Relaxed surfaces of SrNb2O4 (Pbcm)

Miller indices refer to the conventional cell with roughly a = 5.1 Å, b = 12.6 Å, c = 5.9 Å. A slab's termination, or an adsorbate's site, needn't be the most stable one. Unless it was free, the lattice is the bulk crystal's, which may come from another functional.

A (010) slab (8 Nb, 16 O and 4 Sr atoms), relaxed in r2SCAN+rVV10:
28
Lattice="5.079 0 0 0 5.8627 0 0 0 27.8052" pbc="T T F"
Sr 4.183 1.466 7.895
O 5.011 0.006 9.499
O 2.493 1.466 9.486
O 5.011 2.926 9.499
O 2.495 4.397 9.555
Nb 0.798 1.466 10.766
Nb 3.315 2.941 10.793
Nb 0.802 4.397 10.764
Nb 3.315 5.853 10.793
O 5.039 0.014 12.098
O 2.486 1.466 12.051
O 5.039 2.917 12.098
O 2.454 4.397 12.079
Sr 4.076 4.397 13.849
Sr 1.003 1.466 13.956
O 2.625 1.466 15.726
O 0.04 2.945 15.707
O 0.04 5.849 15.707
O 2.593 4.397 15.754
Nb 1.764 0.01 17.012
Nb 4.277 1.466 17.041
Nb 1.764 2.922 17.012
Nb 4.281 4.397 17.039
O 2.584 1.466 18.25
O 0.068 2.937 18.306
O 2.586 4.397 18.32
O 0.068 5.857 18.306
Sr 0.896 4.397 19.91
